Relaxed point defects in Ge3Li6CdTe2S4Se4 (Pc)

Each is one defect in a periodic cell, named by the atoms that it adds and removes. Nearby atoms may have rearranged, and its site needn't be the most stable one. Unless it was free, the lattice is the bulk crystal's, which may come from another functional.

Se in place of one Li atom (Cd4Ge12Li23S16Se17Te8, charge -1), loosely relaxed in r2SCAN:
80
Lattice="3.9624 7.0419 -9.8211 3.9624 -7.0419 -9.8211 -13.9395 0 0.0647" pbc="T T T"
Li 4.242 0.954 -17.341
Te -4.855 1.152 -17.327
Li -4.51 -1.595 -16.566
Se 0.538 -1.23 -16.484
S -6.778 -2.344 -16.255
Li 0.788 1.163 -15.568
Se -1.566 2.062 -15.552
S 5.577 0.921 -15.321
Li -6.446 2.419 -15.24
Ge -7.911 -1.179 -14.777
Cd -1.013 -2.525 -14.725
Te 3.762 -2.418 -14.406
Se -3.305 -1.174 -14.386
Li -2.984 1.26 -13.606
Li 4.15 1.944 -13.586
S 1.801 1.273 -13.376
S -4.989 2.545 -13.315
Ge -4.532 -2.422 -12.808
Ge -4.576 4.639 -12.804
Li 2.163 -0.938 -12.567
Se 0.202 -2.531 -12.37
Te -6.806 -1.222 -12.395
Se 0.17 4.55 -12.397
Ge 0.602 2.304 -11.854
Ge 0.573 -4.8 -11.816
Li -6.461 1.594 -11.686
Li -6.491 -5.32 -11.64
Se -1.418 1.103 -11.565
S -8.633 2.599 -11.473
S -8.811 -4.727 -11.303
S 3.913 -0.704 -10.915
Se -3.524 -2.152 -10.675
Se -3.532 4.904 -10.688
Li -1.136 -1.28 -10.57
Li -1.169 5.811 -10.629
Li -8.329 4.696 -10.355
S 3.579 6.043 -10.41
Ge -9.719 1.342 -10.064
Li -8.679 -2.643 -10.005
Ge 3.953 -5.924 -9.943
Cd -2.974 -4.592 -9.815
Cd -2.951 2.461 -9.835
Te 1.877 2.365 -9.552
Se -5.296 -5.914 -9.476
Te 1.723 -4.682 -9.49
Se -5.276 1.217 -9.495
Li -4.936 -1.239 -8.763
Se 3.312 -1.467 -8.691
Li -4.926 5.736 -8.74
Li 2.131 5.122 -8.642
S -6.871 -2.602 -8.396
S -0.198 -1.375 -8.364
S -6.95 4.553 -8.374
S -0.186 5.821 -8.413
Ge -6.507 -4.687 -7.869
Ge -6.543 2.441 -7.895
Li 0.473 0.771 -7.619
Te -8.73 1.052 -7.645
Se -1.632 2.425 -7.524
Se -1.809 -4.602 -7.431
Ge -1.466 -2.318 -6.906
Li -8.565 -1.739 -6.905
Ge -1.356 4.69 -6.941
Se -3.513 -1.152 -6.642
S -10.83 -2.411 -6.272
Li -3.117 1.23 -5.776
Se -5.507 2.1 -5.776
S 1.572 0.962 -5.488
Li -10.387 2.448 -5.522
Ge 1.956 -1.137 -4.971
Cd -5.039 -2.497 -4.94
Se -7.36 -1.207 -4.635
Te -0.302 -2.381 -4.521
Li -6.955 1.242 -3.875
Li 0.132 1.889 -3.704
S -2.195 1.193 -3.509
S -8.952 2.539 -3.528
Te -10.759 -1.06 -2.578
Li -1.743 -0.961 -2.578
Se -5.463 1.112 -1.778

Se in place of one Li atom (Cd4Ge12Li23S16Se17Te8, charge -3), loosely relaxed in r2SCAN:
80
Lattice="3.9624 7.0419 -9.8211 3.9624 -7.0419 -9.8211 -13.9395 0 0.0647" pbc="T T T"
Li 4.276 0.936 -17.254
Te -4.786 1.184 -17.223
Li -4.379 -1.578 -16.536
Se 0.602 -1.137 -16.412
S -6.66 -2.297 -16.205
Se -1.517 1.967 -15.581
Li 0.896 1.233 -15.529
S 5.695 0.968 -15.295
Li -6.339 2.7 -15.028
Ge -7.877 -1.16 -14.768
Cd -1.005 -2.444 -14.733
Te 3.855 -2.505 -14.437
Se -3.274 -1.139 -14.304
Li 4.288 1.993 -13.56
S 2.047 1.202 -13.381
Se -4.504 2.039 -13.239
Ge -4.519 -2.48 -12.843
S -5.881 3.756 -12.79
Li 2.389 -1.009 -12.518
Se 0.33 -2.571 -12.41
Te -6.825 -1.282 -12.364
Se 0.405 4.477 -12.428
Ge 0.672 -4.835 -11.863
Se -1.183 0.96 -11.861
Ge 0.777 2.215 -11.889
Li -6.563 -5.448 -11.717
Li -6.421 1.532 -11.66
S -8.707 2.225 -11.294
S -8.849 -4.626 -11.211
Li -1.157 -1.318 -10.753
Cd -3.148 2.358 -10.783
Se -3.513 -2.272 -10.695
Li -0.957 5.716 -10.605
Se -3.267 4.904 -10.508
S 3.587 -1.02 -10.411
Li -8.39 4.457 -10.4
Li -8.434 -2.511 -10.242
S 3.529 6.066 -10.21
Cd -3.018 -4.777 -9.955
Ge -9.908 -5.9 -9.761
Ge -9.864 1.069 -9.846
Se -5.357 -6.008 -9.557
Se -5.234 1.115 -9.484
Te 1.844 2.346 -9.47
Te 1.746 -4.68 -9.444
Li -4.917 -1.33 -8.777
Li 2.102 -1.921 -8.678
Li -4.806 5.644 -8.697
S -0.244 -1.284 -8.543
Li 2.149 5.075 -8.507
S -6.891 -2.614 -8.402
S -6.924 4.455 -8.426
S -0.111 5.821 -8.332
Ge -6.417 -4.704 -7.874
Ge -6.441 2.374 -7.906
Li 0.12 0.944 -7.708
Se -1.859 2.494 -7.709
Se -1.785 -4.655 -7.602
Te -8.698 1.052 -7.482
Ge -1.451 -2.382 -7.061
Ge -1.377 4.635 -6.963
Li -8.341 -1.721 -6.671
Se -3.474 -1.231 -6.701
S -10.697 -2.258 -6.512
S 1.583 1.058 -5.833
Li -3.023 1.186 -5.822
Se -5.411 2.147 -5.782
Li -10.371 2.483 -5.533
Ge 2.008 -1.025 -5.219
Cd -4.968 -2.63 -4.895
Te -0.197 -2.388 -4.791
Se -7.118 -1.21 -4.597
Li -6.872 1.203 -3.958
Li 0.396 1.622 -3.675
S -2.053 1.142 -3.516
S -8.929 2.472 -3.543
Ge -8.583 -1.252 -2.566
Li -1.455 -1.019 -2.6
Te -11.787 -0.761 -2.637
Se -5.336 1.028 -1.844

Se in place of one Li atom (Cd4Ge12Li23S16Se17Te8, charge +2, atomic moments summing to 0.6 μB), loosely relaxed in r2SCAN:
80
Lattice="3.9624 7.0419 -9.8211 3.9624 -7.0419 -9.8211 -13.9395 0 0.0647" pbc="T T T"
Te -4.822 1.12 -17.372
Li 4.28 0.985 -17.314
Li -4.539 -1.586 -16.594
Se 0.522 -1.129 -16.487
S -6.799 -2.283 -16.296
Li 0.822 1.252 -15.558
Se -1.551 2.158 -15.593
Li -6.402 2.504 -15.381
S 5.612 1.018 -15.282
Ge 5.986 -1.113 -14.926
Cd -0.957 -2.502 -14.764
Te 3.772 -2.381 -14.387
Se -3.312 -1.217 -14.429
Li -2.786 1.135 -13.667
Li 4.095 1.911 -13.576
S -4.736 2.584 -13.367
S -5.048 -4.469 -13.328
S 1.802 1.2 -13.329
Ge -4.479 -2.425 -12.795
Ge -4.47 4.761 -12.771
Se 0.249 -2.51 -12.418
Te -6.847 -1.24 -12.429
Li 2.263 -0.965 -12.439
Se 0.227 4.546 -12.389
Ge 0.598 -4.767 -11.861
Ge 0.615 2.292 -11.854
Li -6.476 -5.467 -11.65
Se -1.414 1.103 -11.562
Se -6.338 1.971 -11.647
S -8.749 -4.776 -11.387
S -8.875 2.227 -11.23
Se -3.5 -2.113 -10.678
Li -1.104 -1.278 -10.646
Se -3.521 4.984 -10.629
Li -1.12 5.868 -10.642
S 3.582 6.048 -10.46
S 3.504 -1.07 -10.38
Li -8.506 4.506 -10.382
Li -8.556 -2.632 -10.282
Ge 4.033 -5.938 -9.998
Cd -2.746 2.605 -9.878
Cd -2.952 -4.581 -9.832
Ge 3.902 1.002 -9.849
Se -5.279 -5.868 -9.479
Te 1.787 -4.699 -9.51
Se -5.28 1.274 -9.539
Te 1.755 2.406 -9.474
Li -4.971 -1.445 -8.776
Li 2.128 5.19 -8.678
Li -4.986 5.795 -8.702
Li 2.087 -1.991 -8.611
S -7.041 4.549 -8.463
S -7.008 -2.577 -8.436
S -0.184 -1.207 -8.42
S -0.189 5.864 -8.401
Ge -6.523 -4.651 -7.899
Ge -6.655 2.503 -7.874
Se -1.737 -4.546 -7.479
Li 0.302 0.94 -7.51
Te -8.812 1.099 -7.48
Se -1.729 2.508 -7.468
Ge -1.392 -2.286 -6.951
Ge -1.383 4.78 -6.921
Li -8.43 -1.67 -6.74
Se -3.455 -1.125 -6.728
S -10.712 -2.316 -6.44
Se -5.52 2.101 -5.861
Li -3.116 1.212 -5.753
S 1.643 0.963 -5.517
Li -10.445 2.561 -5.479
Ge -11.879 -1.143 -5.005
Cd -4.915 -2.454 -4.943
Te -0.199 -2.368 -4.596
Se -7.242 -1.127 -4.583
Li -6.958 1.341 -3.849
Li 0.151 1.858 -3.762
S -2.181 1.198 -3.536
Te -10.786 -1.225 -2.606
Li -1.696 -0.957 -2.642
Se -5.432 1.156 -1.798

Se in place of one Li atom (Cd4Ge12Li23S16Se17Te8, charge -2, atomic moments summing to 0.6 μB), loosely relaxed in r2SCAN:
80
Lattice="3.9624 7.0419 -9.8211 3.9624 -7.0419 -9.8211 -13.9395 0 0.0647" pbc="T T T"
Li 4.289 0.932 -17.262
Te -4.787 1.137 -17.306
Li -4.402 -1.613 -16.532
Se 0.582 -1.116 -16.456
S -6.696 -2.316 -16.262
Se -1.551 1.987 -15.587
Li 0.876 1.238 -15.507
S 5.693 0.949 -15.299
Li -6.34 2.603 -15.176
Ge -7.878 -1.183 -14.803
Cd -0.976 -2.426 -14.728
Te 3.8 -2.44 -14.471
Se -3.272 -1.154 -14.315
Li 4.307 1.948 -13.539
S 2.035 1.234 -13.365
Se -4.5 1.691 -13.242
S -5.842 3.435 -12.92
Ge -4.483 -2.489 -12.83
Li 2.367 -0.974 -12.491
Se 0.313 -2.536 -12.38
Te -6.861 -1.408 -12.383
Se 0.334 4.478 -12.404
Ge 0.643 -4.802 -11.855
Ge 0.763 2.222 -11.862
Se -1.179 0.948 -11.833
Li -6.546 -5.172 -11.662
Li -6.471 1.33 -11.633
S -8.887 -4.654 -11.314
S -8.686 2.222 -11.288
Se -3.509 -2.21 -10.668
Li -1.129 -1.298 -10.665
Cd -3.173 2.255 -10.72
Li -1.047 5.737 -10.623
Se -3.369 4.843 -10.541
S 3.577 -1 -10.396
Li -8.38 4.494 -10.444
S 3.559 6.037 -10.374
Li -8.505 -2.557 -10.256
Ge -9.908 -5.941 -9.854
Cd -2.961 -4.673 -9.855
Ge -9.868 1.092 -9.842
Se -5.305 -5.944 -9.564
Te 1.768 -4.706 -9.461
Te 1.85 2.379 -9.459
Se -5.273 1.09 -9.444
Li -4.913 -1.335 -8.716
Li -4.872 5.686 -8.711
Li 2.131 -1.919 -8.638
Li 2.158 5.115 -8.608
S -6.918 -2.617 -8.439
S -0.185 -1.246 -8.449
S -6.951 4.469 -8.438
S -0.134 5.846 -8.389
Ge -6.429 -4.694 -7.887
Ge -6.467 2.396 -7.893
Se -1.845 2.513 -7.746
Li 0.168 0.99 -7.639
Se -1.724 -4.593 -7.494
Te -8.729 1.086 -7.467
Ge -1.392 4.667 -7.012
Ge -1.372 -2.326 -6.95
Li -8.37 -1.67 -6.744
Se -3.413 -1.195 -6.643
S -10.706 -2.214 -6.448
Li -3.046 1.258 -5.856
Se -5.422 2.17 -5.777
S 1.554 1.077 -5.687
Li -10.377 2.5 -5.496
Ge 2.051 -0.992 -5.101
Cd -4.918 -2.637 -4.917
Se -7.1 -1.189 -4.669
Te -0.131 -2.366 -4.632
Li -6.839 1.223 -3.922
Li 0.207 1.872 -3.77
S -2.128 1.178 -3.543
S -8.886 2.463 -3.53
Ge -8.559 -1.677 -2.755
Li -1.625 -0.986 -2.637
Te -11.203 -0.722 -2.561
Se -5.369 1.078 -1.789

Se in place of one Cd atom (Cd3Ge12Li24S16Se17Te8, charge +2), relaxed in r2SCAN:
80
Lattice="3.9624 7.0419 -9.8211 3.9624 -7.0419 -9.8211 -13.9395 0 0.0647" pbc="T T T"
Li 4.289 0.931 -17.377
Te -4.812 1.139 -17.316
Li -4.457 -1.662 -16.585
Se 0.503 -1.161 -16.497
S -6.756 -2.271 -16.298
Li 0.87 1.183 -15.567
Se -1.528 2.287 -15.537
S 5.585 0.994 -15.366
Li -6.477 2.556 -15.315
Ge -7.899 -1.105 -14.84
Cd -0.987 -2.503 -14.738
Te 3.801 -2.377 -14.414
Se -3.284 -1.16 -14.41
Li -2.997 1.242 -13.588
Li 4.144 1.838 -13.574
S 1.798 1.147 -13.354
S -4.979 -4.458 -13.342
S -5.009 2.516 -13.348
Ge -4.534 -2.376 -12.813
Ge -4.576 4.552 -12.727
Li 2.312 -1.013 -12.452
Se 0.232 4.468 -12.458
Se 0.256 -2.508 -12.394
Te -6.808 -1.131 -12.45
Ge 0.623 -4.758 -11.835
Ge 0.586 2.142 -11.849
Li -6.465 1.577 -11.658
Li -6.404 -5.354 -11.63
Se -1.48 1.089 -11.552
S -8.717 -4.775 -11.361
S -8.739 2.283 -11.386
Se -3.535 -2.106 -10.675
Li -1.153 -1.302 -10.664
Se -3.524 4.886 -10.654
Li -1.188 5.839 -10.645
Li -8.466 -2.527 -10.452
S 3.569 -0.972 -10.414
Li -8.431 4.485 -10.393
S 3.604 6.054 -10.423
Ge -9.877 -5.928 -9.91
Cd -2.939 -4.533 -9.866
Ge -9.882 1.124 -9.926
Cd -2.971 2.449 -9.773
Te 1.826 -4.662 -9.494
Se -5.283 1.154 -9.467
Te 1.8 2.431 -9.546
Se -5.251 -5.853 -9.394
Li -4.986 -1.282 -8.781
Li 2.1 -1.876 -8.664
Li -4.975 5.723 -8.728
Li 2.134 5.209 -8.639
S -7.004 -2.506 -8.459
S -6.972 4.469 -8.45
S -0.27 -1.179 -8.392
S -0.211 5.818 -8.448
Ge -6.585 -4.577 -7.96
Ge -6.528 2.397 -7.896
Se -1.73 -4.579 -7.481
Li 0.31 0.991 -7.524
Te -8.812 1.172 -7.53
Se -1.733 2.487 -7.447
Ge -1.303 -2.366 -6.882
Ge -1.384 4.76 -6.922
Li -8.495 -1.573 -6.837
Se -3.431 -1.198 -6.631
S -10.74 -2.277 -6.469
Se -5.525 2.105 -5.768
Li -3.15 1.297 -5.7
S 1.622 1.008 -5.524
Li -10.41 2.578 -5.476
Ge -11.853 -1.083 -5.015
Se -4.998 -2.442 -4.909
Te -0.137 -2.406 -4.549
Se -7.297 -1.209 -4.545
Li -6.908 1.381 -3.804
Li 0.164 1.915 -3.749
S -2.159 1.205 -3.515
Te -10.713 -1.084 -2.635
Li -1.615 -0.919 -2.646
Se -5.402 1.138 -1.763

Se in place of one Cd atom (Cd3Ge12Li24S16Se17Te8, charge +1, atomic moments summing to 0.6 μB), loosely relaxed in r2SCAN:
80
Lattice="3.9624 7.0419 -9.8211 3.9624 -7.0419 -9.8211 -13.9395 0 0.0647" pbc="T T T"
Li 4.318 0.909 -17.379
Te -4.811 1.138 -17.344
Li -4.467 -1.646 -16.561
Se 0.506 -1.129 -16.461
S -6.765 -2.265 -16.287
Se -1.521 2.388 -15.62
Li 0.9 1.251 -15.537
S 5.586 0.995 -15.348
Li -6.456 2.546 -15.27
Ge -7.904 -1.104 -14.821
Cd -0.997 -2.5 -14.732
Te 3.793 -2.36 -14.392
Se -3.277 -1.118 -14.397
Li -2.957 1.33 -13.565
Li 4.14 1.856 -13.555
S -4.967 -4.441 -13.373
S 1.798 1.228 -13.317
S -5.013 2.528 -13.295
Ge -4.524 -2.366 -12.815
Ge -4.618 4.585 -12.677
Li 2.271 -0.946 -12.451
Se 0.255 -2.513 -12.394
Te -6.8 -1.137 -12.44
Se 0.239 4.545 -12.354
Ge 0.615 -4.77 -11.845
Ge 0.605 2.287 -11.813
Li -6.422 -5.405 -11.703
Li -6.464 1.571 -11.632
Se -1.44 1.136 -11.536
S -8.724 -4.783 -11.376
S -8.737 2.27 -11.363
Se -3.519 -2.109 -10.685
Li -1.128 -1.254 -10.661
Se -3.567 4.892 -10.591
Li -1.201 5.79 -10.634
Li -8.477 -2.537 -10.481
S 3.581 -0.984 -10.442
Li -8.451 4.463 -10.368
S 3.597 6.036 -10.43
Ge -9.89 -5.945 -9.932
Cd -2.935 -4.547 -9.868
Ge -9.882 1.106 -9.906
Cd -2.953 2.454 -9.777
Se -5.272 -5.858 -9.46
Te 1.826 -4.671 -9.501
Te 1.826 2.393 -9.483
Se -5.276 1.156 -9.449
Li -4.997 -1.299 -8.811
Li 2.195 -1.91 -8.657
Li 2.124 5.151 -8.659
Li -5.001 5.743 -8.685
S -7.044 -2.503 -8.498
S -0.125 -1.223 -8.44
S -6.992 4.454 -8.417
S -0.213 5.8 -8.422
Ge -6.591 -4.573 -8.01
Ge -6.527 2.381 -7.873
Se -1.682 -4.601 -7.51
Li 0.318 0.959 -7.517
Te -8.791 1.12 -7.518
Se -1.741 2.484 -7.423
Ge -1.235 -2.373 -6.951
Ge -1.394 4.757 -6.897
Li -8.474 -1.61 -6.761
Se -3.323 -1.212 -6.791
S -10.729 -2.296 -6.428
Li -3.154 1.226 -5.711
Se -5.52 2.096 -5.746
S 1.635 0.989 -5.506
Li -10.401 2.564 -5.506
Se -5.144 -2.341 -5.325
Ge -11.862 -1.109 -4.978
Te -0.149 -2.41 -4.577
Se -7.421 -1.186 -4.476
Li -6.934 1.316 -3.807
Li 0.157 1.91 -3.759
S -2.157 1.191 -3.516
Te -10.806 -1.138 -2.564
Li -1.667 -0.973 -2.639
Se -5.403 1.119 -1.765

Se in place of one Ge atom (Cd4Ge11Li24S16Se17Te8, charge +2), loosely relaxed in r2SCAN:
80
Lattice="3.9624 7.0419 -9.8211 3.9624 -7.0419 -9.8211 -13.9395 0 0.0647" pbc="T T T"
Te -4.689 1.041 -17.271
Li 4.072 0.612 -17.095
Li -4.475 -1.792 -16.58
Se 0.507 -1.208 -16.525
S -6.793 -2.283 -16.261
Se -1.489 2.145 -15.59
Li 0.712 0.981 -15.389
S 5.577 0.982 -15.346
Li -6.481 2.582 -15.328
Cd -1.069 -2.508 -14.805
Ge -7.926 -1.121 -14.79
Te 3.762 -2.364 -14.378
Se -3.345 -1.123 -14.435
Li -2.946 1.302 -13.649
Li 4.157 1.898 -13.566
S -4.98 2.526 -13.413
S -5.019 -4.428 -13.338
S 1.844 1.235 -13.336
Ge -4.576 -2.339 -12.834
Ge -4.508 4.583 -12.827
Se 0.139 -2.448 -12.423
Te -6.84 -1.129 -12.418
Li 2.237 -0.95 -12.434
Se 0.293 4.585 -12.383
Ge 0.37 -4.686 -11.797
Ge 0.641 2.32 -11.848
Li -6.346 -5.531 -11.674
Li -6.419 1.624 -11.706
Se -1.414 1.19 -11.608
S -8.713 2.26 -11.386
S -8.662 -4.843 -11.244
Se -3.539 -2.059 -10.72
Li -1.154 -1.147 -10.651
Se -3.524 4.852 -10.693
Li -1.188 5.762 -10.669
Li -8.414 -2.496 -10.381
S 3.588 -1.005 -10.447
Li -8.298 4.418 -10.401
S 3.7 6.08 -10.341
Cd -3.113 -4.566 -10.2
Ge -9.856 1.094 -9.922
Se -9.925 -5.887 -9.809
Cd -2.933 2.429 -9.796
Se -5.262 1.133 -9.517
Te 1.89 2.455 -9.534
Se -5.23 -5.926 -9.442
Te 1.067 -4.539 -9.173
Li -4.974 -1.29 -8.777
Li -4.943 5.662 -8.774
Li 2.104 -1.73 -8.642
Li 2.102 5.153 -8.588
S -0.127 -0.854 -8.452
S -6.966 -2.588 -8.435
S -6.943 4.427 -8.42
S -0.243 5.675 -8.436
Se -1.272 -4.314 -8.047
Ge -6.436 -4.631 -7.898
Ge -6.479 2.344 -7.912
Te -8.754 1.098 -7.547
Li 0.435 1.214 -7.437
Se -1.783 2.391 -7.39
Ge -1.227 -2.034 -7.01
Ge -1.423 4.639 -6.896
Li -8.435 -1.649 -6.769
Se -3.409 -1.221 -6.726
S -10.743 -2.242 -6.488
Se -5.493 2.069 -5.775
Li -3.108 1.149 -5.569
Li -10.377 2.543 -5.508
S 1.652 1.04 -5.391
Ge -11.829 -1.08 -4.981
Cd -4.933 -2.451 -4.879
Te -0.162 -2.338 -4.631
Se -7.267 -1.195 -4.591
Li -7.053 1.292 -3.978
Li 0.151 1.963 -3.678
S -2.151 1.291 -3.251
Te -10.732 -1.19 -2.608
Li -1.654 -0.935 -2.571
Se -5.538 1.049 -1.927

Se in place of one Ge atom (Cd4Ge11Li24S16Se17Te8, charge +1, atomic moments summing to 0.6 μB), loosely relaxed in r2SCAN:
80
Lattice="3.9624 7.0419 -9.8211 3.9624 -7.0419 -9.8211 -13.9395 0 0.0647" pbc="T T T"
Li 4.173 0.672 -17.112
Te -4.68 1.072 -17.051
Li -4.448 -1.72 -16.551
Se 0.531 -1.166 -16.483
S -6.771 -2.272 -16.269
Li 0.951 1.194 -15.635
Se -1.391 2.137 -15.572
S 5.6 0.984 -15.292
Li -6.433 2.578 -15.287
Ge -7.906 -1.129 -14.781
Cd -1.01 -2.486 -14.742
Te 3.77 -2.38 -14.392
Se -3.312 -1.158 -14.376
Li -2.918 1.316 -13.684
Li 4.148 1.907 -13.536
S 1.824 1.239 -13.369
S -5.027 -4.456 -13.32
S -4.958 2.552 -13.345
Ge -4.545 -2.382 -12.787
Ge -4.516 4.622 -12.788
Li 2.261 -0.941 -12.457
Se 0.2 -2.496 -12.37
Te -6.818 -1.142 -12.399
Se 0.258 4.577 -12.371
Ge 0.628 2.31 -11.867
Ge 0.439 -4.763 -11.822
Li -6.47 -5.426 -11.655
Li -6.427 1.62 -11.678
Se -1.419 1.164 -11.602
S -8.819 -4.73 -11.424
S -8.717 2.274 -11.357
Se -3.536 -2.099 -10.666
Li -1.193 5.79 -10.651
Li -1.152 -1.192 -10.637
Se -3.538 4.884 -10.649
S 3.602 6.114 -10.454
Li -8.427 -2.513 -10.373
S 3.586 -0.989 -10.449
Li -8.376 4.481 -10.407
Se 3.988 -5.847 -9.95
Cd -3.077 -4.59 -10.001
Ge -9.874 1.105 -9.905
Cd -2.949 2.438 -9.826
Se -5.274 1.141 -9.483
Te 1.867 2.449 -9.543
Se -5.31 -5.899 -9.448
Te 1.354 -4.728 -9.309
Li -5.006 -1.314 -8.757
Li 2.105 -1.885 -8.678
Li -4.964 5.725 -8.726
Li 2.133 5.19 -8.629
S -6.995 -2.603 -8.403
S -0.126 -0.98 -8.441
S -6.972 4.456 -8.434
S -0.226 5.727 -8.427
Se -1.361 -4.413 -7.877
Ge -6.507 2.379 -7.904
Ge -6.478 -4.652 -7.818
Te -8.772 1.112 -7.528
Li 0.409 1.128 -7.507
Se -1.765 2.417 -7.434
Ge -1.263 -2.159 -7.005
Ge -1.413 4.67 -6.913
Li -8.439 -1.639 -6.747
Se -3.406 -1.219 -6.731
S -10.733 -2.27 -6.48
Se -5.518 2.115 -5.768
Li -3.17 1.165 -5.702
S 1.655 1.02 -5.472
Li -10.379 2.556 -5.498
Ge -11.834 -1.092 -5
Cd -4.925 -2.448 -4.891
Te -0.155 -2.356 -4.628
Se -7.26 -1.189 -4.568
Li -7.031 1.291 -3.926
Li 0.074 1.9 -3.82
S -2.228 1.228 -3.432
Li -1.691 -0.949 -2.671
Te -10.749 -1.141 -2.615
Se -5.542 1.077 -1.864

Te in place of one Li atom (Cd4Ge12Li23S16Se16Te9, charge +1), loosely relaxed in r2SCAN:
80
Lattice="3.9624 7.0419 -9.8211 3.9624 -7.0419 -9.8211 -13.9395 0 0.0647" pbc="T T T"
Te -4.795 1.228 -17.441
Li 4.269 0.966 -17.346
Li -4.474 -1.455 -16.672
Se 0.56 -1.089 -16.531
S -6.697 -2.237 -16.285
Se -1.728 2.168 -15.73
Li 0.666 1.312 -15.558
Li -6.45 2.55 -15.439
S 5.595 1.02 -15.339
Cd -0.73 -2.585 -14.806
Ge -7.863 -1.077 -14.842
Te 3.845 -2.35 -14.401
Se -3.2 -1.359 -14.36
Li 4.077 1.865 -13.594
S 1.716 1.174 -13.352
S -5.158 2.73 -13.313
Te -3.144 0.926 -12.882
Ge -4.541 4.801 -12.811
Ge -4.58 -2.514 -12.733
Te -6.764 -1.099 -12.454
Se 0.327 -2.523 -12.407
Li 2.334 -0.956 -12.448
Se 0.189 4.517 -12.423
Ge 0.631 -4.799 -11.843
Ge 0.701 2.325 -11.805
Li -6.529 -5.414 -11.73
Li -6.514 1.661 -11.623
S -8.797 -4.748 -11.439
S -8.79 2.273 -11.381
Se -1.277 1.1 -11.03
Se -3.513 4.997 -10.683
Se -3.524 -2.219 -10.644
Li -1.117 -1.5 -10.611
Li -1.112 5.824 -10.643
Li -8.464 -2.535 -10.483
S 3.614 6.038 -10.466
S 3.576 -0.991 -10.42
Li -8.427 4.483 -10.404
Ge 4.045 -5.935 -10.023
Ge -9.88 1.096 -9.892
Cd -2.945 -4.663 -9.809
Se -5.297 -5.878 -9.607
Cd -3.123 2.652 -9.591
Te 1.803 -4.699 -9.505
Se -5.323 1.209 -9.465
Te 1.853 2.417 -9.456
Li -4.937 -1.252 -8.766
Li -4.995 5.811 -8.752
Li 2.147 -1.944 -8.666
Li 2.192 5.199 -8.654
S -6.976 -2.467 -8.586
S -0.18 -1.292 -8.416
S -6.98 4.497 -8.422
S -0.146 5.838 -8.428
Ge -6.489 -4.542 -8.076
Ge -6.567 2.419 -7.86
Li 0.263 0.917 -7.588
Te -8.799 1.12 -7.505
Se -1.768 -4.597 -7.439
Se -1.739 2.539 -7.378
Ge -1.388 -2.337 -6.917
Ge -1.332 4.812 -6.903
Li -8.391 -1.645 -6.81
Se -3.43 -1.163 -6.689
S -10.699 -2.259 -6.478
Li -3.161 1.185 -5.716
Se -5.532 2.106 -5.749
S 1.592 0.985 -5.583
Li -10.449 2.561 -5.543
Cd -4.961 -2.532 -5
Ge -11.872 -1.104 -5.037
Te -0.154 -2.398 -4.599
Se -7.235 -1.118 -4.601
Li -6.952 1.304 -3.807
Li 0.136 1.873 -3.811
S -9.007 2.507 -3.565
S -2.166 1.16 -3.524
Te -10.804 -1.09 -2.632
Li -1.68 -1.008 -2.643
Se -5.399 1.128 -1.783

Te in place of one Li atom (Cd4Ge12Li23S16Se16Te9, charge +3), loosely relaxed in r2SCAN:
80
Lattice="3.9624 7.0419 -9.8211 3.9624 -7.0419 -9.8211 -13.9395 0 0.0647" pbc="T T T"
Te -4.77 1.098 -17.406
Li 4.35 1.05 -17.215
Li -4.512 -1.581 -16.562
Se 0.509 -1.12 -16.494
S -6.796 -2.188 -16.294
Li 0.867 1.265 -15.597
Se -1.475 2.184 -15.644
Li -6.272 2.538 -15.48
S 5.701 1.109 -15.104
Ge 5.982 -1.067 -14.904
Cd -0.905 -2.569 -14.803
Te 3.784 -2.343 -14.374
Se -3.237 -1.214 -14.427
Li -2.636 1.139 -13.705
Li 3.987 1.985 -13.568
S -4.584 2.54 -13.539
S -5.148 -4.334 -13.288
S 1.76 1.203 -13.324
Ge -4.336 -2.378 -12.751
Ge -4.412 4.67 -12.812
Se 0.261 -2.531 -12.445
Te -6.804 -1.197 -12.367
Li 2.24 -0.952 -12.449
Se 0.194 4.548 -12.364
Ge 0.595 -4.786 -11.878
Te -6.593 1.699 -11.942
Ge 0.584 2.295 -11.843
Li -6.492 -5.545 -11.644
Se -1.411 1.069 -11.54
S -8.727 -4.77 -11.388
S -9.015 2.211 -11.166
Se -3.421 -2.099 -10.631
Li -1.014 -1.287 -10.632
Se -3.527 4.933 -10.645
Li -1.141 5.895 -10.607
S 3.573 6.05 -10.49
S 3.432 -1.087 -10.369
Li -8.58 4.492 -10.316
Li -8.671 -2.685 -10.17
Ge -9.89 -5.944 -9.949
Cd -2.729 2.579 -9.875
Cd -2.916 -4.616 -9.823
Ge 3.792 0.954 -9.746
Se -5.358 1.277 -9.634
Se -5.247 -5.883 -9.504
Te 1.794 -4.726 -9.521
Te 1.708 2.439 -9.441
Li -4.971 -1.419 -8.775
Li 2.112 5.248 -8.693
Li -5 5.767 -8.722
Li 2.028 -2.03 -8.606
S -6.997 -2.575 -8.461
S -7.073 4.53 -8.459
S -0.179 -1.141 -8.39
S -0.187 5.948 -8.358
Ge -6.48 -4.645 -7.928
Ge -6.723 2.469 -7.907
Se -1.676 -4.519 -7.491
Se -1.726 2.54 -7.458
Li 0.312 0.975 -7.416
Te -8.849 1.059 -7.442
Ge -1.397 -2.252 -6.955
Ge -1.391 4.816 -6.924
Li -8.388 -1.715 -6.717
Se -3.462 -1.103 -6.736
S -10.702 -2.298 -6.482
Se -5.558 2.062 -5.911
Li -3.125 1.224 -5.759
Li -10.454 2.627 -5.518
S 1.704 0.955 -5.44
Ge -11.874 -1.179 -5.012
Cd -4.911 -2.429 -4.942
Te -0.216 -2.35 -4.592
Se -7.242 -1.099 -4.571
Li -7.049 1.386 -3.855
Li 0.159 1.844 -3.739
S -2.173 1.194 -3.553
Li -1.73 -0.957 -2.651
Te -10.786 -1.427 -2.604
Se -5.449 1.155 -1.842
